Relaxed structures: amorphous SiO2/HfO2 with an oxide layer of 75% Ba and 25% Sm

Each slab has the added oxide between SiO2 below and HfO2 above. Learned potentials melted, quenched and relaxed it. DFT then relaxed only its middle, for up to 12 steps.

A slab (Ba6Hf24O105Si24Sm2), relaxed in r2SCAN:
161
Lattice="10.5 0 0 0 10.5 0 0 0 29" pbc="T T F"
O 7.79 6.24 5.081
O 4.939 6.402 5.133
O 10.41 6.859 5.071
O 6.233 4.165 5.306
O 9.533 4.225 5.411
O 0.733 9.463 5.442
O 2.525 7.428 5.456
O 2.498 0.951 5.621
Si 6.339 5.727 5.636
O 10.414 1.648 5.727
O 7.831 2.153 5.703
Si 9.263 5.832 5.663
Si 0.988 7.881 5.791
O 5.089 1.95 5.865
Si 1.001 0.464 6.069
Si 9.294 2.764 6.137
Si 6.422 2.822 6.173
Si 3.802 6.824 6.248
Si 3.625 1.691 6.532
O 2.949 3.075 7.019
O 6.349 5.993 7.243
O 4.55 7.909 7.213
O 3.467 5.588 7.281
O 9.305 6.053 7.288
O 0.857 7.606 7.394
O 1.061 4.887 7.63
O 0.977 0.293 7.675
O 7.126 8.416 7.718
O 3.947 0.714 7.766
O 9.174 3.035 7.76
O 6.599 3.22 7.76
Si 2.572 4.368 7.893
Si 5.906 7.375 7.948
Si 0.24 6.236 8.023
O 9.079 9.995 8.406
O 6.504 0.295 8.511
Si 7.905 3.385 8.738
Si 7.565 9.588 8.737
Si 4.967 0.633 8.979
Si 0.1 10.45 8.987
O 2.99 4.031 9.427
O 5.665 7.22 9.54
O 7.753 4.793 9.558
O 0.11 6.433 9.582
O 4.948 2.109 9.665
O 1.32 9.664 9.873
O 8.016 2.387 10.033
O 4.179 10.133 10.029
O 10.095 0.883 10.194
O 2.422 1.557 10.182
Si 3.533 2.73 10.216
O 7.436 9.074 10.263
Si 2.607 10.47 10.622
Si 6.45 7.87 10.804
Si 8.964 1.608 11.116
Si 7.625 5.163 11.125
O 7.58 6.781 11.314
Ba 10.383 7.853 11.486
O 3.948 3.07 11.733
O 6.218 4.65 11.83
O 9.957 2.542 12.045
O 8.98 4.905 11.982
O 5.61 8.305 12.043
O 8.087 0.775 12.149
O 2.674 10.29 12.188
O 1.159 4.512 12.544
Si 4.891 4.039 12.628
Ba 5.423 0.231 12.656
Si 10.113 3.993 12.749
O 3.836 5.256 13.017
O 1.687 6.869 13.364
Si 2.235 5.313 13.52
O 5.419 3.18 13.863
Ba 6.425 6.909 14.099
O 0.088 8.885 14.083
O 9.723 3.894 14.291
Ba 8.922 1.395 14.622
Si 1.152 7.805 14.63
Ba 2.152 0.423 14.819
O 5.421 9.321 14.807
O 2.17 4.89 15.043
O 2.358 8.451 15.449
O 0.221 6.956 15.728
O 7.95 8.372 15.697
O 6.702 5.295 16.034
Sm 5.562 3.161 16.133
O 6.847 1.058 16.265
O 3.769 1.715 16.348
Sm 0.143 4.646 16.334
O 10.309 10.467 16.289
O 0.673 2.421 16.412
Hf 6.406 9.492 16.407
Hf 9.726 8.644 16.523
Ba 3.36 6.588 17.005
O 5.773 7.755 17.521
Hf 0.159 1.316 17.866
O 1.686 4.989 17.87
O 8.746 5.005 17.927
Hf 6.895 5.96 17.944
O 8.273 9.808 17.894
O 8.793 2.15 17.974
O 5.224 4.816 17.965
O 1.922 0.136 18.076
O 5.346 10.215 18.126
Hf 3.745 1.136 18.22
O 5.509 2.256 18.276
O 10.325 8.194 18.439
Hf 7.17 1.133 18.553
O 3.447 8.023 19.219
O 0.321 2.715 19.346
O 3.282 2.692 19.331
O 7.199 7.666 19.53
Hf 5.36 8.734 19.524
Hf 8.928 3.777 19.551
Hf 1.801 4.164 19.61
Hf 8.793 8.906 19.638
Hf 1.9 9.288 19.609
Hf 5.24 3.77 19.677
O 6.96 5.058 19.926
O 7.245 2.564 19.957
O 0.015 10.229 20.053
O 7.081 10.242 20.101
O 3.558 10.396 20.087
O 3.622 5.074 20.154
O 10.493 5.094 20.169
O 1.811 3.904 21.732
O 5.309 3.903 21.732
O 8.81 3.904 21.733
O 1.808 9.154 21.733
O 5.311 9.154 21.735
O 8.81 9.154 21.735
O 1.811 1.179 21.928
O 5.313 1.178 21.927
O 8.81 1.178 21.932
O 1.814 6.429 21.925
O 5.31 6.429 21.928
O 8.811 6.427 21.931
Hf 0.061 0.064 22.219
Hf 3.561 0.066 22.217
Hf 7.06 0.065 22.221
Hf 0.062 5.315 22.216
Hf 3.561 5.315 22.216
Hf 7.059 5.315 22.216
Hf 5.312 2.65 23.315
Hf 1.812 2.651 23.315
Hf 8.811 2.65 23.317
Hf 1.812 7.899 23.315
Hf 5.31 7.9 23.317
Hf 8.812 7.899 23.317
O 0.062 1.502 23.742
O 3.562 1.503 23.741
O 7.06 1.502 23.746
O 0.062 3.941 23.686
O 3.561 3.943 23.688
O 7.057 3.942 23.687
O 0.064 6.75 23.741
O 3.562 6.752 23.744
O 7.059 6.753 23.741
O 0.061 9.19 23.69
O 3.557 9.193 23.687
O 7.06 9.192 23.692

A slab (Ba6Hf24O105Si24Sm2), relaxed in r2SCAN:
161
Lattice="10.5 0 0 0 10.5 0 0 0 30" pbc="T T F"
O 7.074 5.351 5.498
O 8.519 3.264 5.569
O 4.987 6.878 5.658
O 9.658 9.838 5.69
O 0.181 1.954 5.838
O 0.359 4.674 5.85
O 5.812 2.971 5.936
O 2.232 6.563 5.928
O 10.15 7.222 5.861
O 7.643 7.976 5.939
O 3.707 4.437 5.973
Si 6.57 6.749 6.149
Si 7.146 3.866 6.167
Si 9.993 3.36 6.261
Si 3.713 6.039 6.321
Si 0.732 6.16 6.429
Si 9.18 8.419 6.365
Si 0.029 0.477 6.489
O 3.584 1.677 6.581
Si 4.358 3.107 6.67
O 1.559 10.446 6.698
Si 2.772 0.63 7.54
O 6.54 6.491 7.737
O 7.267 3.893 7.791
O 9.779 0.637 7.934
O 9.819 3.483 7.872
O 3.912 6.239 7.925
O 9.44 8.628 7.984
O 0.684 6.24 8.06
O 3.672 9.899 8.141
O 4.418 3.445 8.24
Si 8.556 4.02 8.746
Si 5.299 6.483 8.749
O 2.139 1.494 8.768
Si 9.726 9.904 9.01
O 8.817 5.601 9.069
O 5.186 7.98 9.338
Si 10.241 6.335 9.368
Si 3.839 8.899 9.495
Si 4.76 3.801 9.766
O 5.48 5.296 9.821
O 2.512 8.075 9.759
O 0.638 10.213 9.89
Si 1.389 1.178 10.133
O 8.382 3.203 10.114
O 9.908 7.683 10.166
O 8.62 10.182 10.212
O 0.363 2.391 10.416
O 3.258 3.981 10.457
O 0.588 5.438 10.484
O 5.59 2.754 10.591
O 4.197 9.607 10.956
Si 9.526 2.811 11.157
O 2.301 1.1 11.457
Sm 1.155 8.238 11.472
Si 8.883 10.462 11.817
O 8.979 1.594 12.048
Si 3.161 4.315 12.01
Si 0.364 5.18 12.064
O 9.661 4.048 12.226
O 3.837 5.744 12.284
O 10.099 9.642 12.419
Ba 7.978 7.32 12.539
O 1.655 4.369 12.624
Si 4.044 9.339 12.56
O 7.548 10.166 12.744
Ba 6.381 2.386 12.755
O 0.065 6.522 12.843
Si 2.977 1.484 12.895
O 3.759 2.999 12.858
O 4.254 0.437 13.079
O 5.017 8.074 13.068
O 2.582 8.929 13.106
O 6.262 5.687 13.319
Si 4.843 6.4 13.421
O 1.943 1.634 14.082
Si 7.843 10.159 14.453
O 9.015 0.698 14.789
O 4.044 6.142 14.806
O 8.216 8.65 14.826
Ba 10.005 3.003 15.012
Ba 0.839 9.941 15.005
O 6.452 0.229 15.101
Ba 3.333 3.57 15.686
O 3.489 10.06 15.824
Sm 3.439 7.792 16.185
Hf 5.157 0.09 16.596
O 8.353 3.4 16.711
O 1.261 3.015 16.857
O 1.298 8.06 16.87
O 5.382 8.538 16.967
O 4.849 2.082 17.193
Ba 8.319 8.647 17.491
O 3.657 6.902 18.326
O 10.483 10.101 18.411
Hf 8.408 3.687 18.544
O 6.513 4.718 18.548
O 6.197 10.246 18.463
O 3.229 4.124 18.631
O 10.234 4.816 18.552
O 3.196 9.562 18.725
Hf 1.206 3.34 18.755
Hf 1.223 8.513 18.764
Hf 5.119 3.2 18.864
Hf 5.024 8.362 19.022
O 6.88 7.521 19.221
O 9.915 7.578 19.201
O 9.829 2.36 19.285
O 7.047 2.344 19.36
O 1.728 1.662 19.751
Hf 3.248 5.77 20.036
Hf 10.281 0.591 20.084
O 4.679 1.71 20.116
O 1.66 7.02 20.14
Hf 3.16 0.378 20.231
Hf 6.581 0.615 20.188
Hf 6.537 5.879 20.224
Hf 10.342 5.962 20.197
O 8.427 10.289 20.545
O 1.435 4.541 20.613
O 4.951 4.472 20.642
O 8.428 4.977 20.556
O 4.799 6.996 20.562
O 4.98 9.732 20.701
O 1.371 9.786 20.692
O 3.173 0.519 22.321
O 6.678 0.515 22.321
O 10.176 0.518 22.324
O 3.173 5.769 22.323
O 6.678 5.766 22.318
O 10.179 5.767 22.318
O 3.176 3.24 22.517
O 6.676 3.238 22.511
O 10.177 3.239 22.52
O 3.175 8.491 22.52
O 6.677 8.488 22.514
O 10.175 8.49 22.515
Hf 1.427 4.355 22.806
Hf 4.926 4.354 22.802
Hf 8.427 4.353 22.801
Hf 1.424 9.605 22.806
Hf 4.927 9.603 22.803
Hf 8.426 9.605 22.805
Hf 3.176 1.767 23.907
Hf 6.676 1.768 23.904
Hf 10.175 1.767 23.91
Hf 3.175 7.018 23.908
Hf 6.677 7.016 23.904
Hf 10.175 7.016 23.904
O 1.426 0.473 24.281
O 4.926 0.471 24.275
O 8.427 0.472 24.28
O 1.427 2.915 24.334
O 4.927 2.913 24.329
O 8.422 2.915 24.331
O 1.424 5.722 24.281
O 4.928 5.72 24.276
O 8.427 5.722 24.274
O 1.423 8.165 24.332
O 4.927 8.162 24.33
O 8.425 8.164 24.331

A slab (Ba6Hf24O105Si24Sm2), relaxed in r2SCAN:
161
Lattice="10.5 0 0 0 10.5 0 0 0 29" pbc="T T F"
O 1.726 0.815 5.004
O 8.563 4.352 5.058
O 8.873 7.211 5.137
O 9.904 9.843 5.125
O 4.494 1.259 5.203
O 7.326 1.817 5.328
O 9.898 2.016 5.362
O 2.766 3.223 5.385
O 5.592 3.574 5.609
Si 0.227 0.651 5.666
Si 2.967 1.622 5.696
Si 8.563 2.838 5.744
Si 8.208 5.837 5.714
O 6.58 5.995 5.666
Si 5.797 2.002 5.871
O 1.761 5.754 5.89
Si 9.53 8.482 5.953
Si 2.728 4.519 6.339
Si 5.654 4.928 6.475
O 0.451 7.987 6.507
O 4.114 5.325 6.6
Si 1.43 6.865 7.041
O 8.553 8.902 7.166
O 0.432 0.506 7.282
O 2.876 1.287 7.291
O 8.64 5.703 7.285
O 5.712 1.647 7.442
O 8.455 3.114 7.357
O 2.737 7.598 7.671
O 2.188 3.916 7.754
O 6.353 4.644 7.921
O 4.362 9.668 7.978
Si 7.969 4.474 8.131
Si 1.719 0.686 8.266
O 0.811 6.047 8.293
Si 5.357 0.392 8.435
O 6.681 10.021 8.584
Si 3.226 8.746 8.658
Si 8.082 9.222 8.664
O 1.983 9.736 8.913
Si 1.673 4.818 9.014
O 9.144 10.261 9.377
O 1.593 1.605 9.579
O 8.02 7.903 9.55
O 8.328 4.632 9.659
O 4.817 1.02 9.812
O 2.897 5.418 9.867
O 0.531 4.187 9.972
O 3.628 7.999 10.035
Sm 9.579 6.461 10.39
O 9.426 2.105 10.636
Si 9.333 0.475 10.812
Si 2.793 6.751 10.873
O 1.226 7.098 11.03
Si 1.581 1.093 11.144
Si 10.451 3.239 11.18
O 0.342 0.055 11.369
Si 4.483 1.25 11.414
Ba 5.993 8.178 11.545
O 2.992 0.488 11.64
Ba 6.626 4.178 11.706
O 8.102 0.083 11.759
O 4.434 2.756 11.845
O 1.207 2.484 11.912
O 8.036 6.561 11.925
O 5.559 0.296 12.197
O 9.752 4.232 12.22
O 3.673 6.639 12.188
Si 7.056 0.712 12.932
O 7.177 2.283 13.07
Si 7.945 6.704 13.563
Ba 2.129 8.638 13.609
Si 9.753 4.277 13.937
O 6.413 7.025 13.864
O 8.931 7.949 13.896
O 8.4 5.207 14.076
O 7.173 10.37 14.246
Ba 3.302 3.952 14.266
O 0.666 4.996 14.28
O 9.681 2.855 14.647
O 10.467 10.11 14.706
Si 9.753 8.715 15.101
O 0.499 7.687 15.303
O 3.299 8.948 15.729
O 2.377 2.186 15.767
Ba 5.877 8.905 15.816
Sm 0.42 1.442 16.022
O 5.06 1.407 16.046
Ba 7.413 2.047 16.049
O 2.825 5.683 16.026
Hf 0.765 5.877 16.146
O 8.824 8.822 16.405
O 9.381 5.37 16.529
Hf 3.668 1.62 17.278
O 1.874 0.185 17.613
O 1.238 4.381 17.613
Hf 2.909 8.849 17.599
O 3.978 3.657 17.708
O 6.738 3.979 17.708
O 1.48 7.212 17.739
O 6.896 7.181 17.838
O 7.236 10.492 17.882
Hf 3.059 5.4 18.058
Hf 8.168 5.365 18.087
O 4.451 10.039 18.149
O 10.319 1.786 18.247
O 4.11 7.291 18.16
Hf 8.236 8.769 18.314
O 9.244 6.984 18.892
O 4.576 1.829 19.188
O 9.247 4.212 19.23
O 9.902 9.36 19.244
Hf 0.776 0.358 19.335
Hf 0.524 3.611 19.314
Hf 5.599 3.601 19.316
Hf 5.944 0.344 19.39
Hf 5.658 6.989 19.462
Hf 0.54 7.409 19.496
O 4.462 5.311 19.613
O 1.61 5.535 19.841
O 1.887 8.998 19.806
O 6.96 2.026 19.93
O 6.958 5.494 19.912
O 6.777 8.88 19.895
O 1.747 2.021 19.954
O 0.543 0.233 21.547
O 0.546 3.734 21.546
O 0.544 7.235 21.547
O 5.792 0.235 21.553
O 5.796 3.734 21.552
O 5.793 7.236 21.552
O 3.071 0.235 21.747
O 8.321 0.236 21.75
O 3.075 3.735 21.746
O 8.323 3.735 21.749
O 3.072 7.234 21.746
O 8.321 7.237 21.75
Hf 1.96 1.985 22.03
Hf 7.21 1.986 22.038
Hf 1.962 5.483 22.031
Hf 7.211 5.485 22.036
Hf 1.959 8.984 22.031
Hf 7.208 8.986 22.039
Hf 4.543 0.234 23.137
Hf 9.797 0.234 23.134
Hf 4.546 3.733 23.136
Hf 9.799 3.734 23.134
Hf 4.544 7.233 23.136
Hf 9.797 7.235 23.134
O 0.592 1.985 23.502
O 5.841 1.984 23.509
O 0.593 5.482 23.502
O 5.841 5.484 23.506
O 0.592 8.985 23.505
O 5.84 8.984 23.511
O 3.399 1.985 23.559
O 8.652 1.986 23.562
O 3.4 5.484 23.56
O 8.653 5.487 23.561
O 3.399 8.984 23.558
O 8.652 8.987 23.563

A slab (Ba6Hf24O105Si24Sm2), relaxed in r2SCAN:
161
Lattice="10.5 0 0 0 10.5 0 0 0 29" pbc="T T F"
O 9.453 1.031 5.015
O 2.692 1.472 5.027
O 0.976 9.902 5.007
O 3.265 4.152 5.25
O 9.105 8.671 5.214
O 3.424 9.337 5.2
O 4.354 6.725 5.273
O 8.498 3.562 5.397
Si 9.963 10.041 5.527
O 0.69 3.065 5.645
Si 2.359 10.477 5.622
O 5.934 4.643 5.685
O 8.193 6.123 5.74
Si 9.647 2.476 5.81
Si 2.338 2.895 5.778
Si 4.397 5.188 5.888
Si 4.208 8.184 6.02
Si 7.524 4.675 6.125
Si 8.807 7.499 6.347
O 5.645 8.907 6.299
O 9.979 10.101 7.149
O 10.143 7.243 7.21
O 2.252 0.192 7.254
O 2.799 2.696 7.334
O 9.347 2.107 7.373
O 3.351 7.867 7.373
O 7.481 0.161 7.5
O 3.961 5.355 7.456
O 7.769 8.031 7.454
Si 6.704 9.219 7.484
O 7.533 4.379 7.711
Si 9.003 0.622 7.93
Si 2.952 1.328 8.199
Si 3.072 6.487 8.209
O 1.5 6.109 8.342
O 4.458 0.77 8.463
Si 0.18 6.965 8.695
O 5.909 9.059 8.865
Si 7.554 4.168 9.328
O 9.125 0.767 9.483
O 2.08 1.421 9.569
O 9.752 6.072 9.633
O 0.488 8.3 9.582
Si 5.003 10.177 9.563
O 6.531 2.942 9.718
O 3.742 6.694 9.666
O 9.026 3.712 9.886
O 7.067 5.448 10.223
O 3.839 9.345 10.309
O 5.954 0.483 10.572
Si 9.916 4.834 10.71
Si 3.743 7.808 10.884
Si 6.418 1.962 10.994
Si 1.598 1.047 11.078
Si 9.171 0.954 11.06
Si 0.925 8.456 11.144
O 0.849 4.57 11.3
O 0.101 1.627 11.45
O 1.354 9.983 11.369
O 2.218 7.572 11.465
O 8.967 9.919 11.476
O 7.899 1.782 11.697
Si 7.422 5.874 11.793
O 7.736 7.525 11.878
O 2.793 1.58 12.022
Ba 3.336 4.797 12.001
O 8.964 5.259 12.016
O 4.69 7.357 12.031
O 5.302 2.462 12.072
O 10.336 7.918 12.262
Si 8.83 8.614 12.4
O 6.414 5.396 12.9
Si 4.167 1.585 12.953
O 4.781 0.176 13.404
O 8.483 9.149 13.86
Sm 0.018 5.605 14.019
O 2.091 5.133 14.145
Ba 6.03 7.788 14.117
O 3.783 2.432 14.254
Ba 7.069 1.349 14.677
O 9.362 3.915 15.124
O 8.314 6.559 15.074
Ba 3.344 0.059 15.552
Ba 3.853 4.508 15.768
O 0.331 6.925 16.008
Sm 9.109 8.586 15.986
O 6.528 3.432 16.1
Hf 7.969 4.929 16.089
O 7.018 9.698 16.074
O 0.453 10.209 16.215
O 5.64 6.355 16.327
O 5.367 1.103 16.784
Ba 0.357 2.818 17.09
O 9.441 5.149 17.557
O 2.418 1.046 17.763
O 1.91 4.96 17.821
O 7.749 1.366 17.868
Hf 0.596 6.54 17.911
O 7.576 8.072 17.912
O 2.19 8.151 17.902
Hf 6.395 10.155 17.902
Hf 6.105 2.71 17.994
Hf 1.058 9.95 18.035
O 6.989 4.832 18.129
Hf 6.034 6.737 18.164
O 10.125 8.46 18.247
O 4.256 3.398 18.535
O 5.014 8.674 18.452
O 10.332 0.532 19.094
O 5.278 1.019 19.224
O 4.418 6.26 19.262
O 9.729 3.162 19.376
Hf 3.377 1.41 19.475
Hf 3.024 4.747 19.479
Hf 8.578 4.778 19.479
Hf 3.354 8.092 19.508
Hf 8.707 1.445 19.627
Hf 8.664 8.105 19.604
O 9.835 6.407 19.676
O 2.452 9.994 19.919
O 7.617 9.984 19.876
O 7.212 3.022 19.983
O 2.018 6.547 20.02
O 7.272 6.596 20.039
O 2.172 2.989 20.066
O 3.279 1.276 21.673
O 8.53 1.275 21.675
O 3.279 4.769 21.671
O 8.528 4.772 21.676
O 3.277 8.274 21.668
O 8.527 8.273 21.674
O 0.751 1.278 21.869
O 6.001 1.27 21.863
O 0.749 4.774 21.867
O 6 4.767 21.868
O 0.749 8.274 21.869
O 5.999 8.269 21.865
Hf 1.869 3.026 22.157
Hf 7.119 3.02 22.156
Hf 1.864 6.523 22.152
Hf 7.115 6.519 22.156
Hf 1.865 10.026 22.155
Hf 7.116 10.021 22.155
Hf 4.533 1.269 23.256
Hf 9.782 1.275 23.26
Hf 4.53 4.767 23.257
Hf 9.781 4.772 23.26
Hf 4.528 8.269 23.254
Hf 9.778 8.272 23.259
O 3.238 3.024 23.632
O 8.487 3.023 23.633
O 3.234 6.524 23.624
O 8.483 6.526 23.631
O 3.235 10.021 23.628
O 8.485 10.023 23.631
O 0.43 3.026 23.686
O 5.68 3.016 23.681
O 0.426 6.522 23.681
O 5.675 6.517 23.68
O 0.426 10.025 23.68
O 5.677 10.019 23.678

A slab (Ba6Hf24O105Si24Sm2), relaxed in r2SCAN:
161
Lattice="10.5 0 0 0 10.5 0 0 0 30" pbc="T T F"
O 9.097 1.572 5.4
O 8.231 4.339 5.488
O 7.171 6.848 5.49
O 8.261 9.441 5.545
O 0.413 10.182 5.789
Si 9.341 0.075 6.051
O 3.192 10.084 6.141
Si 8.939 3.014 6.191
O 5.529 4.785 6.16
Si 7.1 5.345 6.17
Si 7.196 8.347 6.177
O 5.653 8.899 6.195
O 5.599 0.946 6.374
O 2.897 3.779 6.613
O 10.487 3.394 6.702
Si 4.717 10.113 6.761
Si 1.708 10.411 6.772
O 1.726 1.472 7.211
O 7.702 2.66 7.215
Si 4.393 4.19 7.218
Si 1.526 3.075 7.276
Si 6.295 1.896 7.512
O 9.164 0.213 7.668
O 7.541 5.536 7.73
O 7.702 8.119 7.707
O 5.116 2.912 7.914
O 1.435 9.415 8.029
O 4.487 10.1 8.37
O 4.138 5.215 8.451
O 6.744 0.899 8.704
Si 7.386 6.855 8.673
O 1.603 3.578 8.809
Si 8.28 0.438 8.989
O 5.848 6.997 9.172
Si 1.359 8.936 9.603
Si 5.096 5.649 9.737
O 0.573 7.506 9.713
O 8.485 6.771 9.798
O 8.981 1.511 9.95
O 7.954 9.609 9.887
Si 3.987 9.979 9.878
O 3.08 0.818 10.086
O 2.921 8.756 10.066
O 6.218 4.53 10.227
O 10.302 4.991 10.193
Si 1.198 4.16 10.267
Si 9.952 6.57 10.413
O 0.592 9.949 10.631
O 5.293 9.804 10.835
O 1.248 2.757 11.087
O 4.395 6.07 11.114
Si 6.896 9.703 11.121
O 2.063 5.196 11.16
Si 2.534 1.752 11.288
Si 8.566 1.646 11.525
O 3.824 2.651 11.596
O 8.17 3.215 11.658
Si 6.919 4.266 11.7
O 7.316 0.612 11.886
O 9.62 6.979 11.969
O 7.152 8.354 11.971
Si 3.196 5.8 12.185
Si 0.546 10.458 12.213
O 9.863 1.132 12.341
O 7.364 5.708 12.285
O 1.962 0.806 12.475
Si 8.081 7.144 12.598
O 5.92 3.61 12.774
Si 4.382 3.167 13.038
O 2.866 7.036 13.091
O 3.596 4.606 13.278
O 0.455 9.408 13.356
O 8.125 7.419 14.148
O 4.164 2.116 14.19
Ba 0.098 3.023 14.369
Ba 0.59 7.061 14.412
O 8.307 2.38 14.7
Ba 5.255 7.108 14.855
Ba 6.489 0.678 14.974
Ba 2.118 10.314 15.556
O 1.284 5.11 15.942
O 9.171 5.604 16.15
Sm 7.699 3.806 16.235
O 1.149 1.894 16.25
Ba 3.407 3.711 16.277
O 0.125 8.807 16.286
O 6.261 8.795 16.339
O 5.975 5.372 16.393
Sm 8.509 7.81 16.4
O 5.817 2.337 16.597
Hf 0.131 5.207 17.574
O 9.57 3.405 17.681
O 2.023 7.527 18.016
O 1.872 0.113 18.136
O 4.611 0.111 18.052
O 9.816 0.166 18.129
O 9.917 7.135 18.148
O 7.148 0.183 18.214
Hf 0.535 1.826 18.255
O 1.573 3.717 18.284
O 7.301 7.235 18.254
O 7.005 3.681 18.421
Hf 5.945 5.546 18.413
Hf 0.526 8.91 18.369
Hf 5.868 1.773 18.498
O 4.715 7.124 18.474
Hf 5.828 8.951 18.483
O 4.317 4.443 18.66
Hf 3.205 0.198 19.674
Hf 8.513 0.157 19.743
O 4.24 2.017 19.685
O 9.621 5.252 19.673
Hf 3.05 7.356 19.675
Hf 8.502 3.597 19.78
Hf 2.886 3.671 19.797
Hf 8.606 7.078 19.807
O 9.631 1.959 19.877
O 9.604 8.884 19.916
O 4.328 9.027 19.96
O 1.767 1.871 20.128
O 7.091 1.873 20.226
O 2.156 5.54 20.239
O 7.044 5.525 20.225
O 1.791 8.97 20.187
O 7.064 8.973 20.178
O 3.006 0.202 21.866
O 8.258 0.209 21.872
O 3.008 3.705 21.867
O 8.258 3.699 21.872
O 3.007 7.203 21.871
O 8.257 7.204 21.871
O 0.479 0.203 22.061
O 5.73 0.205 22.061
O 0.48 3.705 22.063
O 5.73 3.703 22.065
O 0.479 7.204 22.065
O 5.731 7.203 22.066
Hf 1.594 1.954 22.347
Hf 6.848 1.954 22.358
Hf 1.595 5.455 22.353
Hf 6.844 5.452 22.355
Hf 1.595 8.954 22.351
Hf 6.845 8.955 22.353
Hf 4.258 0.202 23.451
Hf 9.511 0.203 23.456
Hf 4.258 3.701 23.453
Hf 9.511 3.702 23.456
Hf 4.259 7.202 23.455
Hf 9.509 7.203 23.455
O 2.964 1.954 23.821
O 8.215 1.956 23.835
O 2.964 5.454 23.828
O 8.215 5.455 23.828
O 2.964 8.957 23.826
O 8.215 8.957 23.826
O 0.158 1.952 23.876
O 5.406 1.951 23.88
O 0.157 5.453 23.879
O 5.406 5.452 23.879
O 0.157 8.954 23.879
O 5.405 8.953 23.877

A slab (Ba6Hf24O105Si24Sm2), relaxed in r2SCAN:
161
Lattice="10.5 0 0 0 10.5 0 0 0 30" pbc="T T F"
O 8.244 7.063 5.348
O 8.393 4.509 5.358
O 7.973 9.884 5.433
O 0.347 5.81 5.569
O 7.394 2.097 5.7
O 5.726 4.216 5.833
O 3.001 4.612 5.862
Si 9.213 5.822 5.884
O 9.852 1.128 6.036
Si 7.237 3.66 6.137
Si 8.248 0.815 6.209
Si 8.273 8.459 6.189
O 0.649 3.451 6.28
Si 1.443 4.853 6.372
O 4.195 2.248 6.469
Si 4.308 3.884 6.556
O 9.821 8.393 6.626
Si 0.405 1.994 6.916
O 1.873 1.411 7.167
O 1.326 9.439 7.436
O 9.158 5.789 7.511
Si 3.43 1.327 7.557
O 7.431 8.527 7.605
O 7.485 3.846 7.749
O 3.8 10.243 7.661
O 7.784 0.582 7.762
O 1.698 5.361 7.903
Si 0.031 8.687 8.029
O 4.382 4.26 8.16
O 3.086 7.684 8.223
O 10.147 2.132 8.312
Si 2.68 9.255 8.284
Si 8.338 4.94 8.607
Si 7.905 9.722 8.643
Si 1.965 6.646 8.842
O 0.535 7.417 8.899
O 3.798 1.893 9.029
O 9.495 9.501 8.973
Si 4.498 3.308 9.512
Si 10.326 2.882 9.726
O 9.189 4.03 9.688
O 7.565 5.885 9.677
O 6.853 9.52 9.808
O 2.468 9.655 9.883
O 1.219 3.607 10.029
O 5.957 3.102 10.063
O 2.202 6.123 10.324
O 3.634 3.976 10.743
O 4.792 0.228 10.897
O 10 1.798 10.873
Si 2.148 4.582 10.957
Si 6.331 10.241 11.14
Si 3.514 9.782 11.158
Si 7.689 6.337 11.3
O 4.04 8.281 11.439
O 8.687 7.557 11.482
O 7.426 0.781 11.568
Sm 7.363 3.046 11.714
Ba 0.413 8.252 11.692
O 6.13 6.688 11.762
O 8.143 5.084 12.24
O 1.668 4.834 12.441
O 6.231 9.234 12.45
O 2.636 10.277 12.435
Si 10.221 1.384 12.457
Si 5.274 7.86 12.486
O 9.973 10.345 12.832
O 1.24 1.917 12.86
O 9.12 2.242 13.256
Si 2.417 0.997 13.543
O 6.365 2.249 13.562
O 3.814 1.741 13.816
Sm 7.691 0.222 13.875
O 4.648 7.539 13.896
Ba 10.183 4.419 14.094
Ba 3.624 5.202 14.192
Si 5.223 2.043 14.699
O 1.846 0.453 14.936
O 7.321 8.952 15.383
O 5.77 0.718 15.507
O 4.964 3.368 15.54
O 1.275 5.973 15.642
O 8.825 0.57 15.882
Hf 0.238 0.704 16.227
Ba 9.41 7.405 16.246
Ba 3.76 9.099 16.244
O 0.1 2.756 16.368
O 8.901 4.761 16.438
O 3.951 6.094 16.57
O 0.698 9.256 16.66
Hf 7.185 10.125 16.937
Ba 6.269 4.957 17.084
Si 9.823 3.815 17.361
Hf 2.217 5.939 17.368
O 8.195 8.805 18.012
O 0.545 4.617 18.142
O 5.553 9.725 18.071
O 0.089 0.706 18.234
O 2.655 0.006 18.407
O 2.519 7.682 18.385
O 9.015 3.138 18.632
Hf 0.909 9.225 18.709
O 10.376 7.52 18.788
O 7.491 0.859 18.872
O 2.923 4.704 18.887
O 7.802 6.09 19.008
O 6.137 3.897 19.426
Hf 9.304 1.258 19.57
Hf 8.574 7.776 19.692
Hf 6.078 10.316 19.911
O 2.489 2.554 20.135
Hf 4.242 3.863 20.094
Hf 1.044 4.144 20.08
Hf 3.018 0.551 20.21
O 9.854 9.776 20.209
Hf 3.127 7.411 20.336
O 4.867 1.659 20.397
Hf 7.757 4.67 20.417
O 4.582 5.871 20.593
O 1.904 9.184 20.573
O 0.07 2.293 20.717
O 9.801 5.114 20.695
O 7.237 8.969 20.717
O 4.455 9.3 20.657
O 1.713 6.005 20.934
O 7.133 6.172 21.676
O 9.294 7.534 21.785
O 8.499 3.317 21.966
O 3.576 3.898 22.15
Hf 10.001 9.428 22.224
O 3.593 0.519 22.31
O 6.207 0.517 22.259
O 8.914 0.621 22.288
O 6.104 3.964 22.269
O 3.643 7.368 22.274
O 0.822 3.991 22.493
Hf 0.152 5.987 22.476
Hf 5.083 2.245 22.645
Hf 5.189 5.779 22.676
O 0.894 0.332 22.817
Hf 10.251 2.189 22.753
O 0.915 7.936 23.023
Hf 4.99 9.458 22.988
Hf 7.765 7.2 23.347
O 5.789 7.727 23.477
Hf 7.676 3.892 23.671
O 9.068 5.624 23.683
Hf 7.544 0.579 23.824
Hf 2.37 3.994 23.795
O 8.504 9.1 23.786
Hf 2.61 7.341 23.932
Hf 2.469 0.715 23.956
O 3.716 2.315 24.186
O 6.437 2.331 24.154
O 3.795 5.606 24.195
O 6.638 5.566 24.173
O 1.34 5.75 24.237
O 8.912 2.248 24.305
O 1.239 2.324 24.358
O 3.171 9.296 24.381
O 5.927 10.135 24.563
